Relaxed surfaces of Zn3TeS2 (Cc)

Miller indices refer to the conventional cell with roughly a = 7.0 Å, b = 12.1 Å, c = 7.0 Å, beta = 109.3°. A slab's termination, or an adsorbate's site, needn't be the most stable one. Unless it was free, the lattice is the bulk crystal's, which may come from another functional.

A (010) slab with CO added as an adsorbate (COS8Te4Zn12), relaxed in r2SCAN with the first 12 atoms held:
26
Lattice="6.8827 0 0 -2.2839 6.5019 0 0 0 24.2606" pbc="T T F"
Te -0.025 2.655 5.631
S 2.332 5.829 5.866
Zn 6.599 0.238 6.42
Zn 2.161 3.669 6.518
Zn 3.419 0.197 7.65
S -1.05 5.812 7.849
Zn -1.101 3.41 7.911
S 3.531 2.552 7.982
Zn 0.188 0.241 9.73
S 0.083 2.575 9.834
Te 2.358 5.824 9.827
Zn 2.38 3.203 9.961
Zn -1.06 3.201 11.799
S 3.527 2.572 11.922
Te -1.075 5.821 11.93
Zn 3.632 0.239 12.042
S 0.09 2.552 13.784
Zn 2.343 3.412 13.825
S 2.397 5.812 13.906
Zn -0.003 0.19 14.096
Zn -1.281 3.674 15.24
Zn 3.298 0.095 15.575
S -1.115 5.828 15.901
Te 3.412 2.647 16.108
C 1.976 5.911 17.427
O 2.321 5.835 18.495
